Relaxed structures from a DFT study of these cases:
- an O vacancy with added 2 F near the interface of amorphous HfO2 on amorphous In3GaZn2O8
- an O vacancy near the interface of amorphous HfO2 on amorphous In3GaZn2O8

They can include metastable forms and reference structures, such as a clean host or a free molecule. Learned potentials proposed many of the starting structures, and made any amorphous part.

A periodic cell (F2Ga10Hf40In30O159Zn20, charge +1, net moment 1 μB), relaxed in HSE06:
261
Lattice="11 0 0 0 11 0 0 0 26.6804" pbc="T T T"
O 4.328 5.785 0.324
In 1.713 9.257 0.273
O 5.056 0.02 0.529
Ga 0.825 4.084 0.747
O 3.469 8.292 0.725
O 10.505 5.402 0.906
In 9.638 1.825 0.958
Zn 5.08 1.885 1.091
O 0.402 7.795 1.119
O 7.022 5.314 1.431
Zn 6.909 7.409 1.423
O 7.439 9.668 1.473
O 8.861 7.362 1.579
In 9.629 9.399 1.803
O 0.6 2.597 1.905
O 0.717 10.209 1.924
In 1.897 0.943 1.958
O 1.937 5.062 1.968
In 4.85 9.519 1.965
In 3.666 6.524 2.109
Zn 7.227 0.405 2.307
In 8.896 5.275 2.337
O 3.565 2.154 2.412
Ga 0.737 6.467 2.394
O 9.248 0.409 2.486
O 6.435 2.274 2.527
Zn 5.946 4.125 2.453
O 9.17 3.212 2.76
O 5.381 7.627 2.76
O 3.124 10.412 2.949
Zn 3.026 3.813 3.256
O 2.126 7.347 3.273
O 4.606 5.034 3.446
O 10.508 5.956 3.649
O 5.787 10.696 3.554
In 1.568 9.239 3.739
Zn 4.251 0.867 3.815
O 10.29 9.098 3.9
Zn 7.785 2.418 3.963
In 0.003 3.379 3.972
O 7.913 5.625 4.227
O 0.67 1.302 4.295
In 9.968 0.117 4.529
In 5.787 6.576 4.644
In 9.252 7.384 4.665
O 1.862 3.948 4.765
O 8.035 0.664 4.946
O 7.294 8.088 4.859
In 6.647 9.924 5.321
O 3.502 1.346 5.47
O 9.83 3.692 5.634
O 7.108 3.072 5.676
O 3.874 6.888 5.713
Ga 8.111 4.647 5.832
O 1.891 9.184 5.799
In 1.554 1.24 6.225
In 2.632 5.248 6.181
O 6.333 5.485 6.317
O 4.754 9.707 6.337
O 10.724 0.027 6.531
O 9.913 7.927 6.542
Ga 3.413 8.43 6.589
Zn 5.528 3.564 6.807
Ga 4.276 0.42 6.867
In 7.643 1.396 6.96
Zn 0.341 9.153 6.972
O 7.473 10.33 7.19
O 5.588 1.556 7.403
O 3.844 4.192 7.434
O 8.817 5.321 7.437
O 1.055 5.531 7.444
In 10.599 3.994 7.632
O 2.748 0.357 7.863
O 0.88 2.297 7.913
Ga 9.157 7.064 7.932
O 9.114 2.281 8.061
Zn 6.472 6.045 8.115
O 2.996 8.076 8.396
In 10.355 0.531 8.554
O 6.388 4.041 8.738
O 7.562 7.57 8.741
O 0.588 9.707 8.88
Zn 1.447 6.654 8.98
In 7.075 9.699 9.1
O 10.414 7.003 9.273
Zn 5.442 1.296 9.434
Zn 2.168 2.003 9.353
In 4.376 4.448 9.444
In 2.708 9.922 9.452
O 4.963 10.363 9.569
O 7.317 1.059 9.651
In 8.072 3.359 9.653
O 10.079 4.26 9.745
O 5.356 6.37 9.74
O 9.132 9.987 9.718
O 4.046 2.486 9.91
O 2.745 5.582 10.204
Ga 10.574 8.746 10.255
O 10.495 1.143 10.494
O 2.36 0.503 10.731
In 3.78 7.323 10.67
O 1.335 7.792 10.736
Ga 9.798 5.885 10.783
In 7.012 7.045 11.018
O 6.643 9.087 11.138
In 8.565 0.537 11.223
O 1.682 2.976 11.156
O 8.011 5.241 11.189
O 9.18 7.633 11.316
In 10.651 3.003 11.492
O 3.515 9.135 11.529
O 8.572 2.679 11.565
Ga 5.138 10.124 11.556
Zn 0.796 0.334 11.819
In 3.602 1.948 11.937
O 5.43 0.892 12.146
In 2.018 4.796 12.06
O 10.932 9.605 12.066
O 10.875 5.178 12.169
O 4.001 4.04 12.317
O 5.307 6.878 12.439
In 1.441 8.222 12.758
Zn 8.066 4.035 12.866
O 10.826 1.515 13.122
In 9.216 8.722 13.078
O 8.282 10.671 13.06
Ga 4.573 5.439 13.3
O 2.681 6.465 13.314
O 2.627 0.974 13.552
O 5.232 9.937 13.628
F 7.326 2.253 13.723
F 6.317 4.567 13.756
O 10.767 7.406 13.833
Zn 5.867 8.127 13.904
O 1.194 3.866 13.97
O 7.72 7.72 14.025
Hf 6.4 0.554 14.231
Zn 3.428 10.333 14.35
O 9.183 4.448 14.414
Hf 10.951 5.491 14.392
Zn 9.653 0.621 14.47
Hf 1.226 1.933 14.623
O 2.208 8.778 14.658
O 5.075 2.006 15.094
O 4.327 5.375 15.139
O 0.406 0.063 15.423
O 8.062 0.319 15.468
O 10.25 2.483 15.549
Hf 3.079 7.059 15.458
Zn 8.232 6.793 15.56
O 4.867 8.059 15.621
Hf 5.707 3.888 15.772
O 1.436 5.904 15.86
O 2.37 2.394 16.24
O 9.914 5.967 16.229
O 5.792 10.867 16.2
O 3.051 10.752 16.276
O 7.349 2.773 16.429
O 7.052 5.347 16.364
Hf 9.031 3.953 16.523
Hf 1.301 9.791 16.691
Hf 4.278 1.239 16.871
O 7.571 7.954 17.059
Hf 5.751 8.998 17.18
Hf 7.729 0.914 17.33
O 4.636 3.449 17.341
O 2.42 7.902 17.28
O 10.729 8.32 17.371
O 0.042 4.121 17.558
Hf 0.549 6.429 17.639
O 9.426 10.716 17.726
Hf 1.935 3.358 17.905
O 9.24 2.148 18.154
O 8.564 4.716 18.298
Hf 7.003 6.087 18.338
O 5.883 1.295 18.36
O 5.24 7.431 18.382
Hf 8.985 8.838 18.365
O 4.44 9.939 18.515
O 7.162 10.042 18.51
O 1.247 10.716 18.47
O 3.315 1.954 18.685
O 2.101 5.226 18.687
O 0.848 2.175 19.123
Hf 10.45 0.601 19.244
O 5.912 4.868 19.314
Hf 3.575 8.193 19.416
Hf 5.21 3.038 19.468
Hf 10.021 3.709 19.451
O 10.638 5.909 19.501
O 8.276 7.215 19.502
O 1.475 7.767 19.771
O 9.982 9.5 20.008
Hf 5.843 10.725 20.035
Hf 2.463 0.73 20.107
O 6.799 2.508 20.519
Hf 1.494 5.823 20.64
O 3.593 6.578 20.639
O 4.476 1.07 20.734
O 9.784 1.975 20.683
O 8.709 4.521 20.768
O 2.677 9.767 20.75
O 5.016 9.047 20.893
O 0.595 0.226 21.003
O 0.461 4.019 21.026
O 4.265 3.715 21.159
Hf 9.261 6.375 21.151
Hf 0.672 9.109 21.209
O 7.282 10.653 21.372
O 2.261 1.956 21.735
O 0.074 7.005 21.878
Hf 7.459 3.529 22.026
Hf 0.272 2.177 22.093
O 8.016 7.643 22.109
Hf 4.363 5.525 22.232
O 6.383 5.247 22.39
O 2.232 5.668 22.53
Hf 3.872 9.168 22.613
Hf 4.129 2.177 22.667
Hf 8.183 9.558 22.672
O 1.938 8.588 22.826
O 10.199 9.425 22.803
O 4.191 0.061 23.126
O 8.827 5.389 23.092
O 6.174 2.383 23.267
O 8.891 2.638 23.274
O 4.765 7.401 23.267
O 4.015 4.078 23.636
O 0.57 0.705 23.722
O 0.415 3.276 23.818
Hf 7.247 6.617 23.816
Hf 1.335 6.89 23.836
O 7.26 8.677 24.269
O 8.605 10.939 24.251
O 3.198 1.847 24.567
Hf 9.708 4.233 24.555
Hf 7.523 1.722 24.683
Hf 10.497 10.265 24.699
O 6.128 0.219 24.944
O 10.916 5.933 24.905
O 3.734 9.226 24.852
O 5.741 5.829 25.002
O 2.796 6.33 25.047
O 0.582 8.527 25.245
Hf 4.122 0.14 25.273
Hf 1.16 1.917 25.264
O 8.021 3.535 25.474
O 8.398 6.283 25.496
Hf 3.842 4.353 25.606
Hf 4.476 7.415 25.601
Hf 7.285 9.915 26.088
O 10.851 0.578 26.203
O 10.58 3.13 26.204
O 9.291 9.169 26.216
O 2.149 3.535 26.268
Zn 6.747 4.711 26.306
O 5.263 3.198 26.393
Hf 10.019 7.131 26.364
O 2.379 0.311 26.515
O 7.946 0.985 26.634
O 6.037 8.318 26.562

A periodic cell (F2Ga10Hf40In30O159Zn20), relaxed in HSE06:
261
Lattice="11 0 0 0 11 0 0 0 26.6804" pbc="T T T"
O 4.335 5.78 0.322
In 1.717 9.246 0.265
O 5.045 0.028 0.533
O 3.475 8.287 0.72
Ga 0.831 4.077 0.751
O 10.509 5.396 0.913
In 9.641 1.822 0.96
Zn 5.074 1.889 1.1
O 0.409 7.787 1.116
O 7.029 5.314 1.432
Zn 6.91 7.407 1.421
O 7.437 9.665 1.468
O 8.863 7.358 1.569
In 9.621 9.399 1.799
In 1.903 0.939 1.941
O 0.605 2.591 1.911
O 0.71 10.209 1.909
O 1.941 5.062 1.966
In 4.851 9.52 1.959
In 3.666 6.524 2.103
Zn 7.224 0.412 2.291
In 8.9 5.275 2.345
O 3.563 2.153 2.422
Ga 0.738 6.462 2.396
O 9.243 0.409 2.489
O 6.443 2.283 2.522
Zn 5.948 4.131 2.454
O 9.173 3.211 2.767
O 5.381 7.628 2.754
O 3.118 10.41 2.936
Zn 3.028 3.815 3.263
O 2.124 7.353 3.265
O 4.607 5.037 3.443
O 5.781 10.704 3.543
O 10.502 5.971 3.651
In 1.546 9.245 3.716
Zn 4.231 0.854 3.832
O 10.271 9.101 3.891
Zn 7.778 2.425 3.974
In 0.005 3.364 3.986
O 7.906 5.628 4.233
O 0.658 1.292 4.306
In 9.949 0.115 4.537
In 5.776 6.585 4.649
In 9.242 7.388 4.67
O 1.856 3.975 4.757
O 7.284 8.1 4.847
O 8.019 0.674 4.952
In 6.633 9.934 5.317
O 3.486 1.341 5.485
O 9.824 3.7 5.635
O 7.095 3.084 5.688
O 3.853 6.907 5.684
Ga 8.102 4.655 5.846
O 1.859 9.231 5.766
In 1.538 1.187 6.24
In 2.62 5.265 6.19
O 6.327 5.509 6.329
O 4.736 9.719 6.312
O 10.687 0.021 6.538
O 9.901 7.926 6.546
Ga 3.378 8.455 6.551
Zn 5.52 3.578 6.833
Ga 4.265 0.421 6.892
In 7.623 1.399 6.978
Zn 0.331 9.152 6.984
O 7.447 10.334 7.19
O 5.57 1.57 7.414
O 3.84 4.229 7.446
O 8.816 5.321 7.445
O 1.045 5.541 7.452
In 10.604 3.995 7.638
O 2.732 0.326 7.872
O 0.87 2.284 7.909
Ga 9.146 7.063 7.942
O 9.103 2.294 8.058
Zn 6.419 6.069 8.134
O 2.916 8.093 8.318
In 10.333 0.537 8.568
O 6.363 4.064 8.747
O 7.546 7.573 8.74
O 0.554 9.72 8.878
Zn 1.467 6.702 8.974
In 7.051 9.71 9.106
O 10.409 7.018 9.279
Zn 2.152 1.972 9.357
Zn 5.428 1.307 9.465
In 4.346 4.46 9.473
In 2.686 9.87 9.478
O 7.307 1.077 9.641
In 8.064 3.389 9.644
O 4.95 10.372 9.562
O 10.079 4.267 9.742
O 9.102 9.999 9.725
O 5.319 6.389 9.775
O 4.019 2.489 9.909
O 2.715 5.611 10.213
Ga 10.552 8.77 10.27
O 10.479 1.147 10.504
O 2.339 0.484 10.728
O 1.331 7.861 10.739
Ga 9.796 5.902 10.776
In 3.787 7.261 10.883
In 7.018 7.058 11.011
O 1.665 2.978 11.145
O 6.611 9.081 11.132
In 8.549 0.564 11.234
O 8.007 5.256 11.156
O 9.175 7.653 11.334
In 10.636 3.005 11.495
O 3.514 9.147 11.543
O 8.55 2.705 11.556
Ga 5.128 10.138 11.559
Zn 0.803 0.364 11.875
In 3.566 1.943 11.951
O 5.411 0.908 12.127
In 2.002 4.793 12.061
O 10.903 9.637 12.079
O 10.862 5.199 12.158
O 4.005 4.054 12.267
O 5.347 6.857 12.478
In 1.421 8.267 12.773
Zn 8.062 4.059 12.856
O 8.175 10.671 13.03
O 10.802 1.536 13.123
In 9.196 8.775 13.097
O 2.733 6.502 13.226
Ga 4.578 5.407 13.315
O 2.557 0.997 13.548
O 5.21 9.948 13.63
F 7.354 2.246 13.732
F 6.296 4.526 13.749
O 10.767 7.445 13.836
O 1.208 3.933 13.949
Zn 5.883 8.152 13.916
O 7.73 7.748 14.052
Hf 6.44 0.528 14.22
Zn 3.394 10.396 14.335
O 9.091 4.625 14.389
Hf 10.931 5.534 14.372
Zn 9.702 0.763 14.616
Hf 1.14 2.031 14.687
O 2.241 8.768 14.664
O 5.101 1.982 15.098
O 4.304 5.34 15.137
O 0.448 10.991 15.399
O 8.094 0.288 15.468
Zn 8.223 6.698 15.524
Hf 3.113 7.064 15.468
O 10.365 2.478 15.618
O 4.907 8.034 15.631
Hf 5.736 3.87 15.784
O 1.447 5.937 15.826
O 2.415 2.4 16.242
O 9.952 5.934 16.241
O 5.835 10.842 16.206
O 3.084 10.735 16.288
O 7.408 2.763 16.413
Hf 9.156 3.864 16.429
O 6.967 5.382 16.369
Hf 1.32 9.784 16.677
Hf 4.311 1.216 16.863
O 7.618 7.927 17.055
Hf 5.803 8.966 17.185
Hf 7.759 0.893 17.336
O 2.492 7.87 17.302
O 4.683 3.423 17.359
O 10.776 8.286 17.373
O 0.083 4.115 17.593
Hf 0.57 6.387 17.628
O 9.467 10.681 17.709
Hf 1.958 3.324 17.921
O 8.597 4.654 18.231
O 9.221 2.079 18.255
Hf 7.052 6.032 18.333
Hf 9.024 8.805 18.342
O 5.915 1.275 18.365
O 5.281 7.41 18.393
O 4.479 9.914 18.522
O 7.202 10.022 18.519
O 1.265 10.697 18.479
O 3.342 1.926 18.686
O 2.134 5.2 18.691
O 0.865 2.144 19.14
Hf 10.458 0.573 19.254
O 5.953 4.839 19.341
Hf 10.013 3.68 19.437
Hf 3.601 8.167 19.388
Hf 5.237 3.013 19.468
O 10.656 5.896 19.506
O 8.314 7.19 19.495
O 1.496 7.746 19.777
O 10 9.477 20.012
Hf 5.871 10.707 20.032
Hf 2.479 0.701 20.097
O 6.812 2.473 20.54
Hf 1.511 5.804 20.63
O 3.615 6.562 20.635
O 4.497 1.048 20.736
O 9.807 1.957 20.722
O 8.7 4.515 20.744
O 2.704 9.741 20.747
O 5.049 9.035 20.903
O 0.621 0.202 21.012
O 0.469 4.01 21.028
Hf 9.284 6.358 21.137
O 4.28 3.698 21.158
Hf 0.694 9.09 21.2
O 7.307 10.643 21.378
O 2.287 1.94 21.727
O 0.091 6.99 21.887
Hf 7.48 3.514 22.025
Hf 0.305 2.171 22.083
O 8.036 7.623 22.106
Hf 4.378 5.508 22.219
O 6.396 5.229 22.397
O 2.249 5.653 22.526
Hf 3.891 9.156 22.599
Hf 4.146 2.161 22.66
Hf 8.202 9.538 22.667
O 1.955 8.575 22.827
O 10.216 9.413 22.807
O 4.203 0.048 23.128
O 8.841 5.364 23.085
O 6.185 2.376 23.278
O 8.888 2.628 23.297
O 4.778 7.386 23.27
O 4.027 4.066 23.634
O 0.589 0.693 23.726
O 0.418 3.265 23.822
Hf 7.262 6.598 23.806
Hf 1.345 6.877 23.821
O 7.276 8.658 24.267
O 8.611 10.923 24.256
O 3.206 1.838 24.566
Hf 9.711 4.225 24.561
Hf 7.53 1.715 24.688
Hf 10.509 10.259 24.693
O 6.136 0.204 24.948
O 10.931 5.923 24.907
O 3.743 9.217 24.853
O 5.756 5.821 25.004
O 2.806 6.318 25.044
O 0.589 8.518 25.243
Hf 4.128 0.13 25.27
Hf 1.166 1.911 25.261
O 8.034 3.52 25.498
O 8.417 6.261 25.486
Hf 3.847 4.346 25.6
Hf 4.486 7.405 25.59
Hf 7.299 9.901 26.078
O 10.85 0.578 26.2
O 10.591 3.127 26.211
O 9.302 9.159 26.217
O 2.158 3.525 26.274
Zn 6.752 4.701 26.31
O 5.267 3.195 26.397
Hf 10.03 7.122 26.361
O 2.379 0.302 26.51
O 7.95 0.972 26.642
O 6.042 8.314 26.558
